Relaxed surfaces of Cs2TlBiS3 (P-1)

Miller indices refer to the conventional cell with roughly a = 9.9 Å, b = 12.6 Å, c = 16.2 Å, alpha = 96.6°, beta = 91.2°, gamma = 91.6°. A slab's termination, or an adsorbate's site, needn't be the most stable one. Unless it was free, the lattice is the bulk crystal's, which may come from another functional.

A (110) slab (16 Bi, 32 Cs, 48 S and 16 Tl atoms), relaxed in r2SCAN+rVV10 with the first 48 atoms held:
112
Lattice="15.9304 0 0 -0.7493 16.1515 0 0 0 32.1557" pbc="T T F"
Tl 6.76 8.829 12.463
Cs 11.49 9.577 13.218
Tl 14.117 13.399 13.157
S 3.576 3.332 13.268
Tl 13.333 3.714 13.278
Bi 1.634 13.277 13.723
Cs 0.042 7.99 13.824
Cs 0.94 1.117 13.938
Cs 7.89 12.519 14.016
S 11.487 12.933 14.203
S 12.847 6.471 14.258
Bi 3.396 5.558 14.408
Cs 12.194 0.188 14.506
Cs 3.86 9.637 14.617
S 5.905 6.009 14.656
Cs 5.013 0.498 14.787
S 0.061 4.387 14.779
Cs 9.536 4.961 14.788
S 14.716 11.122 14.863
S 3.847 13.056 14.978
S 14.333 14.711 15.756
Bi 8.919 0.973 16.009
S 12.519 3.214 16.003
Bi 7.937 8.257 15.978
Bi 13.084 12.535 16.147
Bi 14.066 5.251 16.177
S 9.484 10.293 16.153
S 6.921 14.948 16.4
S 2.226 0.452 17.178
S 7.287 2.386 17.293
Cs 12.467 8.547 17.368
S 6.012 9.12 17.376
Cs 1.06 13.009 17.368
Cs 2.212 3.871 17.539
S 0.167 7.498 17.499
Cs 9.809 13.32 17.65
Bi 2.677 7.949 17.747
S 9.156 7.037 17.898
S 10.516 0.575 17.952
Cs 14.113 0.989 18.14
Cs 5.133 12.39 18.218
Cs 6.03 5.517 18.331
Bi 4.438 0.23 18.432
Cs 10.513 3.93 18.938
Tl 8.669 9.793 18.878
S 2.496 10.175 18.887
Tl 7.886 0.108 18.999
Tl 15.243 4.679 19.693
Bi 14.875 1.559 8.23
Bi 14.29 8.761 8.337
S -0.235 10.839 8.426
S 12.976 15.559 8.917
Cs 7.331 13.889 9.492
S 7.962 1.289 9.563
Cs 8.426 4.769 9.607
S 12.251 9.511 9.625
Cs 0.231 13.979 9.634
S 13.448 3.018 9.716
Cs 2.754 9.058 9.667
S 6.342 8.08 9.786
Bi 8.817 8.78 9.837
S 0.839 1.323 9.919
Bi 10.508 1.184 10.202
Cs 4.356 1.658 10.412
S 15.462 7.718 10.361
Cs 11.531 12.81 10.395
Cs 12.29 6.179 10.782
S 8.577 10.996 11.001
Tl 14.879 10.487 11.131
Cs 0.668 4.568 11.241
Tl 14.182 0.75 11.339
S 9.402 15.349 11.786
Tl 5.583 5.409 11.874
S 9.164 7.324 11.933
S 10.265 2.922 12.055
S 2.055 11.414 12.072
Tl 4.471 13.008 12.086
S 2.499 15.101 12.146
S 3.16 6.969 12.334
Tl 8.034 1.128 12.423
Tl 13.968 12.379 19.733
S 2.912 6.538 19.822
S 2.824 14.557 20.01
Tl 1.601 0.5 20.07
S 4.017 2.093 20.084
S 11.738 10.586 20.101
S 12.839 6.183 20.223
Tl 0.489 8.098 20.282
S 11.852 14.31 20.37
Tl 7.821 12.757 20.817
Cs 5.404 8.94 20.915
Tl 7.124 3.021 21.024
S 13.426 2.511 21.155
Cs 9.713 7.328 21.374
Cs 1.717 11.85 21.744
Cs 10.472 0.698 21.761
S 6.541 5.79 21.794
Bi 11.495 12.324 21.953
S 5.234 12.185 22.237
Bi 13.186 4.728 22.319
S 15.661 5.428 22.369
S 8.555 10.489 22.439
S 9.752 3.996 22.531
Cs 3.318 4.45 22.489
Cs 13.576 8.738 22.548
Cs 5.092 15.68 22.521
S 14.041 12.219 22.593
Cs 13.922 15.77 22.663
S 8.277 14.1 23.239
S 6.308 2.669 23.73
Bi 7.713 4.746 23.819
Bi 7.127 11.948 23.926

A (110) slab (24 Bi, 48 Cs, 72 S and 24 Tl atoms), relaxed in r2SCAN+rVV10 with the first 50 atoms held:
168
Lattice="15.9304 0 0 -0.7493 16.1515 0 0 0 39.9439" pbc="T T F"
S 6.921 14.948 16.4
S 2.226 0.452 17.178
S 7.287 2.386 17.293
Cs 12.467 8.547 17.368
S 6.012 9.12 17.376
Cs 1.06 13.009 17.368
Cs 2.212 3.871 17.539
S 0.167 7.498 17.499
Cs 9.809 13.32 17.65
Bi 2.677 7.949 17.747
S 9.156 7.037 17.898
S 10.516 0.575 17.952
Cs 14.113 0.989 18.14
Cs 5.133 12.39 18.218
Cs 6.03 5.517 18.331
Bi 4.438 0.23 18.432
Cs 10.513 3.93 18.938
Tl 8.669 9.793 18.878
S 2.496 10.175 18.887
Tl 7.886 0.108 18.999
Tl 15.243 4.679 19.693
S 2.872 6.519 19.835
Tl 14.13 12.337 19.847
S 11.702 10.734 19.875
S 12.186 14.426 19.94
S 2.808 14.572 20.004
Tl 1.613 0.509 20.097
S 4.041 2.113 20.069
S 12.871 6.327 20.109
Tl 0.5 8.167 20.251
Tl 7.857 12.738 20.945
Cs 5.231 8.916 21.006
S 13.247 2.671 21.057
Tl 7.074 3.053 21.066
Bi 11.305 12.616 21.512
Cs 9.713 7.329 21.613
Cs 10.61 0.456 21.726
Cs 1.63 11.858 21.804
S 6.587 5.81 22.046
S 5.227 12.272 21.992
Bi 13.066 4.897 22.197
Cs 5.185 15.678 22.294
S 15.576 5.348 22.445
Cs 13.531 8.976 22.405
S 9.731 3.726 22.568
Cs 3.276 4.299 22.576
Cs 13.934 15.989 22.576
S 8.457 10.461 22.651
S 13.518 12.395 22.766
S 8.073 14.05 23.544
Bi 14.879 1.581 8.19
Bi 14.301 8.702 8.382
S -0.286 10.825 8.45
S 13.002 15.571 8.881
Cs 7.344 13.763 9.375
S 8.023 1.175 9.486
S 12.219 9.402 9.618
Cs 0.278 13.981 9.572
S 13.452 3.014 9.704
Cs 8.515 4.628 9.684
Cs 2.726 9.023 9.675
Bi 8.824 8.754 9.798
S 0.861 1.333 9.854
S 6.292 8.223 9.899
Bi 10.569 1.08 10.131
Cs 4.392 1.633 10.33
Cs 11.681 12.731 10.256
S 15.481 7.715 10.434
Cs 12.356 6.142 10.854
S 8.732 10.979 10.958
Tl 14.916 10.472 11.181
Tl 14.257 0.756 11.307
Cs 0.629 4.52 11.322
Tl 5.473 5.641 11.566
S 9.477 15.178 11.621
S 9.201 7.295 11.877
S 2.053 11.384 12.026
S 10.282 2.723 12.072
Tl 4.514 12.957 12.061
S 2.569 15.072 12.071
Tl 8.071 0.881 12.336
S 3.037 6.926 12.378
Tl 6.948 8.95 12.554
Tl 14.172 13.479 13.1
S 3.596 3.24 13.172
Cs 11.497 9.571 13.204
Tl 13.3 3.633 13.358
Bi 1.651 13.271 13.65
Cs 8.05 12.671 13.89
Cs 1 1.064 13.964
Cs 0.028 7.978 13.97
S 11.543 12.928 14.101
Cs 12.117 0.164 14.351
Bi 3.539 5.437 14.364
S 6.006 6.07 14.391
S 12.821 6.461 14.353
Cs 3.909 9.587 14.565
Cs 9.498 4.951 14.651
Cs 5.041 0.473 14.765
S -0.012 4.288 14.871
S 14.78 11.18 14.86
S 3.849 13.029 14.926
S 14.304 14.76 15.726
Bi 8.925 0.982 16.018
S 12.417 3.166 16.03
Bi 7.943 8.266 15.978
S 9.462 10.322 16.128
Bi 13.093 12.564 16.091
Bi 13.996 5.181 16.251
Bi 1.747 7.665 23.692
S 6.282 2.525 23.815
Bi 2.65 0.283 23.853
S 3.326 9.681 23.914
Bi 6.818 11.864 23.926
Bi 7.8 4.581 23.966
S 0.69 14.238 24.217
S 11.145 15.969 25.018
S 0.963 1.666 25.084
S -0.175 8.558 25.073
Cs 10.702 12.374 25.179
Cs 6.245 7.895 25.293
Cs 11.835 3.259 25.379
S 2.922 6.385 25.591
S 9.737 6.776 25.553
Bi 12.205 7.41 25.58
Cs 3.627 12.683 25.593
S 3.451 16.07 25.843
Cs -0.215 4.868 25.974
Cs 14.743 11.782 25.98
Cs 7.694 0.175 26.054
Bi 13.343 15.727 26.294
Tl 2.444 9.213 26.586
Cs 4.246 3.275 26.739
S 12.147 9.606 26.771
Tl 0.822 15.519 26.844
Tl 8.795 3.897 27.39
S 12.706 5.92 27.566
Tl 7.672 11.965 27.608
S 13.69 1.462 27.918
S 5.462 10.124 27.872
S 12.425 13.926 27.873
Tl 10.48 16.041 27.883
S 6.542 5.552 28.067
S 5.516 13.82 28.323
Tl 10.27 7.205 28.378
Cs 15.114 8.326 28.622
Tl 1.486 12.091 28.637
Tl 0.828 2.374 28.763
S 7.011 1.867 28.986
Cs 3.387 6.704 29.09
S 0.262 5.131 29.51
Cs 11.352 11.213 29.614
Cs 4.063 0.115 29.687
Bi 5.174 11.767 29.813
S 9.451 4.623 30.045
Bi 6.919 4.092 30.146
S 14.883 11.513 30.09
S 2.291 9.832 30.24
S 3.524 3.444 30.326
Cs 13.017 3.823 30.269
Cs 7.228 8.218 30.259
Cs 14.715 15.017 30.372
S 7.721 11.671 30.458
Cs 7.65 15.235 30.569
S 1.992 13.427 31.063
S 0.099 2.022 31.494
Bi 1.442 4.144 31.562
Bi 0.865 11.265 31.754

A (1-12) slab (16 Bi, 32 Cs, 48 S and 16 Tl atoms), relaxed in r2SCAN+rVV10 with the first 32 atoms held:
112
Lattice="16.0003 0 0 1.9017 22.0844 0 0 0 27.6825" pbc="T T F"
Tl 2.658 4.71 11.81
S 12.2 1.562 11.951
Tl 2.185 15.232 12.233
Bi 6.007 21.966 12.43
Tl 9.231 6.163 12.46
Cs 8.941 19.666 12.809
Cs 2.37 19.816 12.908
Bi 12.123 9.79 13.033
S 1.913 0.982 13.082
S 10.632 11.848 13.283
Cs 14.036 20.272 13.411
S 7.258 4.014 13.583
Cs 13.441 13.95 13.645
Cs 7.986 9.632 13.748
Cs 4.106 8.061 13.805
S 16.209 16.655 13.821
S 12.803 6.197 13.861
Cs 5.025 13.22 13.935
Cs 8.906 14.791 13.878
Cs 15.571 8.902 14.038
S 5.754 18.839 14.1
Cs 14.976 2.581 14.272
S 2.38 11.004 14.4
Bi 16.889 13.063 14.65
S 11.099 21.871 14.601
Cs 10.641 3.036 14.774
Cs 4.07 3.187 14.873
Tl 3.781 16.689 15.222
Bi 7.005 0.886 15.252
Tl 10.826 7.621 15.449
S 16.812 21.29 15.732
Tl 10.353 18.142 15.873
S 11.496 16.583 8.136
S 6.694 11.143 8.192
Cs 14.169 18.685 8.242
Cs 8.868 14.28 8.288
S 13.876 1.926 8.566
Cs 2.593 20.354 8.565
Cs 8.53 7.811 8.828
S 2.865 4.821 9.039
Bi 10.017 18.42 9.048
Cs 4.194 8.117 9.229
Tl 11.68 0.267 9.328
Bi 0.529 5.672 9.347
Cs 13.955 8.673 9.405
Tl 4.627 12.937 9.427
Tl 2.229 1.64 10.05
S 8.8 4.564 10.143
S 1.89 17.371 10.415
S 15.81 20.712 10.397
Tl 11.318 11.863 10.524
S 5.268 20.531 10.526
Cs 12.435 4.636 10.611
Bi 7.13 11.186 10.649
S 1.035 7.804 10.669
S 8.858 16.871 10.684
S 11.751 19.304 10.674
Bi 14.503 1.119 10.828
S 10.895 8.907 10.981
Cs 1.329 11.354 10.992
S 6.942 13.703 11.013
S 15.704 14.407 10.968
Tl 11.733 16.36 11
S 4.845 1.984 11.148
Cs 5.44 17.125 11.158
S 15.976 4.112 11.255
Bi 6.467 4.676 11.261
Cs 8.587 1.269 11.389
S 4.751 10.77 11.449
Bi 15.564 16.88 11.369
S 6.627 7.275 11.583
S 13.91 11.048 11.717
S 15.102 11.804 15.965
S 6.385 15.577 16.099
S 8.26 12.083 16.234
Bi 13.448 5.972 16.313
Cs 4.425 21.584 16.293
Bi 6.544 18.176 16.422
S 13.036 18.74 16.427
Cs 7.572 5.727 16.524
S 8.167 20.868 16.535
Tl 1.279 6.492 16.683
S 13.308 8.446 16.715
S 6.07 9.149 16.669
Cs 11.682 11.498 16.69
S 2.116 13.945 16.701
Bi 14.508 21.733 16.855
S 1.26 3.549 17.008
S 4.153 5.981 16.999
Bi 5.882 11.667 17.034
S 11.977 15.048 17.014
Cs 16.577 18.217 17.071
S 7.743 2.321 17.157
Tl 1.694 10.989 17.159
S 13.202 2.14 17.285
S 11.122 5.481 17.268
S 4.212 18.288 17.539
Tl 10.783 21.212 17.632
Tl 8.385 9.916 18.255
Cs 15.057 14.179 18.278
Bi 12.483 17.18 18.336
Tl 15.431 0.501 18.354
Cs 8.818 14.735 18.453
Bi 2.995 4.432 18.635
S 10.147 18.031 18.644
Cs 4.482 15.041 18.854
Cs 10.418 2.499 19.117
S 15.136 20.926 19.117
Cs 14.843 4.167 19.44
Cs 4.144 8.572 19.395
S 1.516 6.269 19.547
S 6.318 11.709 19.49

A (-112) slab (16 Bi, 32 Cs, 48 S and 16 Tl atoms), relaxed in r2SCAN+rVV10 with the first 36 atoms held:
112
Lattice="16.0003 0 0 -4.8903 22.6973 0 0 0 27.4016" pbc="T T F"
Cs 4.115 2.074 11.926
Bi 14.175 2.76 11.981
Tl 10.455 3.23 12.067
S 0.404 1.476 12.183
S 10.702 18.807 12.416
S 7.76 2.418 12.526
Bi 10.221 10.112 12.55
Tl 6.586 14.984 12.602
Cs 6.085 10.821 12.732
S -0.946 4.978 12.823
S -0.178 18.989 12.76
Cs -2.694 16.613 13.098
Cs 8.739 21.819 13.123
S 8.868 8.189 13.473
Cs -2.331 11.086 13.471
S 4.117 13.678 13.454
Cs -2.928 21.301 13.561
Cs 11.867 6.24 13.694
Cs 3.644 21.198 13.708
Cs 2.438 6.136 13.841
S 11.393 13.76 13.948
Cs 1.841 16.351 13.93
S 6.642 19.248 13.929
Cs 6.772 5.619 14.279
Cs 2.204 10.825 14.303
S -0.312 8.449 14.642
S 0.456 22.459 14.578
Cs 9.426 16.617 14.67
Tl 8.925 12.454 14.799
S 12.641 2.323 14.875
Bi 5.289 17.326 14.851
S 4.808 8.631 14.986
S 3.996 3.265 15.218
Tl 9.946 1.51 15.335
Bi 6.226 1.981 15.421
Cs 0.285 2.666 15.475
Cs -2.449 15.632 7.891
S 0.381 13.524 8.226
S 5.069 8.027 8.43
Cs 11.277 10.523 8.49
Cs 12.198 0.712 8.555
Cs 3.441 11.142 8.941
Cs 0.534 0.298 9.028
Tl 2.61 6.899 9.073
S 9.63 3.016 9.192
Bi -0.939 11.636 9.199
S 10.686 16.909 9.24
Cs 11.897 5.499 9.341
S 14.414 3.202 9.445
S 8.966 20.456 9.603
S 1.827 19.795 9.687
Tl -0.655 18.519 9.896
Bi 11.216 19.252 9.985
S 13.129 12.999 10.106
Cs 5.275 19.671 10.116
S -1.593 21.38 10.242
S 5.955 13.492 10.252
Bi 8.447 1.179 10.412
S 8.687 10.531 10.544
Tl 8.865 7.677 10.622
Tl 0.947 4.098 10.651
Cs 9.764 13.962 10.806
S 4.199 5.299 10.895
Bi 5.247 7.593 10.886
Tl -0.054 14.326 10.92
Bi 3.767 14.444 11.046
Tl 8.393 17.845 10.992
S 11.949 8.65 11.202
Cs -0.386 8.072 11.291
S 0.455 11.547 11.305
S 10.587 0.289 11.524
S 3.097 8.838 11.453
Bi 0.601 21.075 11.462
S 4.588 16.761 11.598
S 10.922 10.677 15.803
S 9.813 4.451 15.878
Bi -1.091 6.363 15.94
S -3.587 18.6 15.948
S -0.945 15.89 16.096
Cs -0.104 19.366 16.111
S 3.561 18.787 16.2
Tl 7.118 9.593 16.41
Bi 11.744 12.994 16.356
Tl -0.436 13.111 16.482
Bi 10.264 19.844 16.516
S -4.689 22.139 16.506
Cs 5.747 13.476 16.596
Tl 3.454 0.642 16.751
Tl 6.646 19.761 16.78
S 6.823 16.907 16.858
Bi 11.953 3.562 16.989
S 9.555 13.946 17.149
S 1.103 6.058 17.159
Cs 10.235 7.767 17.286
S 2.381 14.438 17.295
Bi 4.294 8.186 17.417
Tl 0.166 8.919 17.505
S 13.683 7.643 17.715
S 6.545 6.982 17.798
S 5.987 1.538 17.957
Cs 3.614 21.939 18.06
S 10.771 1.724 18.21
S 4.824 10.528 18.162
Bi 0.449 15.801 18.203
Tl -3.1 20.539 18.329
Cs 3.867 4.443 18.373
Cs 12.069 16.296 18.46
Cs 8.203 4.028 18.846
Cs 4.234 16.914 18.911
S 10.441 19.411 18.971
S -0.871 13.914 19.176
Cs 1.959 11.806 19.511

A (1-22) slab (24 Bi, 48 Cs, 72 S and 24 Tl atoms), relaxed in r2SCAN+rVV10 with the first 100 atoms held:
168
Lattice="19.4988 0 0 -6.4535 22.7225 0 0 0 32.4514" pbc="T T F"
Bi 7.696 1.186 12.532
Cs 8.328 4.88 12.589
S 14.66 5.693 12.641
S 5.304 18.909 12.572
Cs 12.536 2.773 12.723
Cs 1.554 5.703 12.74
Bi 16.804 7.05 12.733
S -2.121 11.377 12.716
Cs 13.312 20.224 12.713
Tl 5.623 16.051 12.843
Bi 2.909 18.036 12.84
Cs 0.8 14.54 12.897
Tl 16.839 3.78 12.984
S 2.484 2.119 13.083
S 7.563 12.754 13.146
S -0.334 18.024 13.479
Cs 5.489 9.083 13.572
S 14.073 13.039 13.57
Tl -2.117 20.247 13.579
S 9.837 0.794 13.776
Cs 8.455 18.57 13.781
Tl 15.005 10.23 13.947
Tl 10.251 8.425 13.981
Cs 16.8 0.086 14.147
S -4.081 17.861 14.152
Tl 1.42 21.131 14.35
S 6.091 0.631 14.449
S 11.182 5.617 14.358
Cs 0.268 9.573 14.356
S 17.693 5.901 14.782
S 3.273 16.536 14.846
Tl 8.416 14.875 14.945
Cs 4.957 4.115 15.031
Bi 2.848 0.619 15.088
Tl 0.134 2.604 15.086
S 7.877 7.278 15.213
Bi 8.451 11.605 15.195
Cs 4.203 12.953 15.188
Cs 12.719 15.883 15.205
Cs 5.489 21.153 15.216
S 10.596 12.962 15.288
Cs -2.571 13.775 15.34
Bi -1.94 17.469 15.397
S -6.001 22.468 15.356
S 2.986 7.28 15.575
S 11.263 19.348 15.572
S 13.919 1.228 15.733
Cs 14.152 7.022 15.886
Bi 15.132 3.457 16.018
S 0.752 12.671 16.019
Bi 9.845 6.268 16.433
S -1.727 19.777 16.432
Cs 10.825 2.703 16.565
S 11.058 8.497 16.719
S 2.492 2.445 16.877
S 7.261 13.1 16.879
S 5.026 9.979 17.095
Bi 0.964 14.979 17.055
Cs 1.596 18.673 17.112
S 17.1 2.447 17.238
Cs 13.034 11.294 17.236
Cs 5.805 16.565 17.246
S 7.928 19.485 17.164
Cs -5.178 19.495 17.263
Bi 10.072 20.843 17.256
Cs 0.522 5.61 17.42
Tl 5.345 7.122 17.366
Bi 2.63 9.106 17.363
Tl 10.107 17.573 17.507
S -4.248 15.911 17.606
S 7.284 3.824 17.669
S -0.612 9.094 18.002
Cs 5.211 0.153 18.095
S 13.795 4.109 18.093
Tl -2.396 11.317 18.101
Cs 8.177 9.64 18.304
S 3.105 14.586 18.299
Tl 14.727 1.3 18.47
Tl 3.519 22.218 18.504
S 15.14 8.931 18.675
Cs 10.069 13.878 18.67
Cs -0.011 0.643 18.879
Tl 1.142 12.201 18.873
S 4.45 19.409 18.881
S -0.641 14.424 18.972
S 10.961 19.693 19.305
S 2.994 7.606 19.369
Tl 8.138 5.945 19.468
Bi -3.884 14.411 19.611
Tl 12.9 16.396 19.608
Cs -1.775 17.908 19.554
Bi 8.173 2.675 19.718
Cs 3.924 4.023 19.711
Cs 12.441 6.953 19.728
Cs 5.211 12.223 19.738
S 1.145 21.07 19.736
S 10.317 4.032 19.811
Cs 16.649 4.845 19.862
Bi -2.218 8.539 19.92
S 13.219 13.538 19.879
Tl 5.47 5.004 8.213
Cs 2.142 6.87 8.411
S 2.991 10.664 8.659
S 7.575 21.407 8.764
Cs 5.781 18.149 9.241
Tl 10.51 17.289 9.276
S 2.956 3.626 9.398
Cs -2.309 8.996 9.665
S 6.642 3.158 9.919
S 11.436 14.538 9.901
Tl 15.015 1.093 10.096
Tl 0.679 11.586 10.245
Cs 5.168 13.248 10.356
Cs 4.437 0.276 10.624
Cs -0.1 2.304 10.559
S 8.09 16.277 10.643
S 10.918 22.196 10.638
Bi 8.891 20.625 10.734
Cs 4.545 21.794 10.837
S 4.953 6.493 10.915
Bi 3.188 9.557 10.869
S -1.465 5.567 11.034
S 0.802 8.679 10.975
S 3.338 16.184 11.082
Bi 4.62 3.995 11.241
S 14.285 10.139 11.176
Cs 14.26 16.034 11.314
Bi 15.396 12.359 11.493
S 1.048 21.603 11.535
Cs 11.221 11.683 11.945
Bi 10.067 15.283 11.875
S 11.336 17.495 12.163
S 2.743 11.599 12.353
S 7.606 22.094 12.397
S 10.918 10.354 20.055
S -3.718 20.849 20.098
S 7.187 14.953 20.288
Cs 7.302 20.764 20.506
Bi 8.457 17.165 20.576
S -2.024 10.845 20.916
Bi 3.127 20.088 20.959
Cs 4.264 16.413 21.137
Bi 0.858 5.73 21.211
S 4.238 22.309 21.276
S 6.943 4.158 21.417
S -4.313 16.264 21.369
S 4.676 1.046 21.476
S 0.525 3.233 21.537
Bi 2.291 0.168 21.583
Cs 13.978 10.654 21.615
Bi 9.632 11.823 21.718
Cs 1.041 9.449 21.828
S 7.605 10.252 21.814
S 10.434 16.171 21.809
Cs 5.579 7.421 21.892
Cs 13.355 19.2 22.096
Tl -1.654 20.862 22.207
Tl 9.962 8.632 22.355
S -1.163 6.567 22.532
S 7.088 17.91 22.55
Cs 7.787 0.729 22.786
S 2.522 6.1 23.053
Cs 12.743 14.299 23.21
Tl 8.014 15.159 23.175
S 10.948 11.041 23.688
S -3.966 21.784 23.792
Cs 3.336 2.855 24.041
Tl 0.009 4.721 24.239
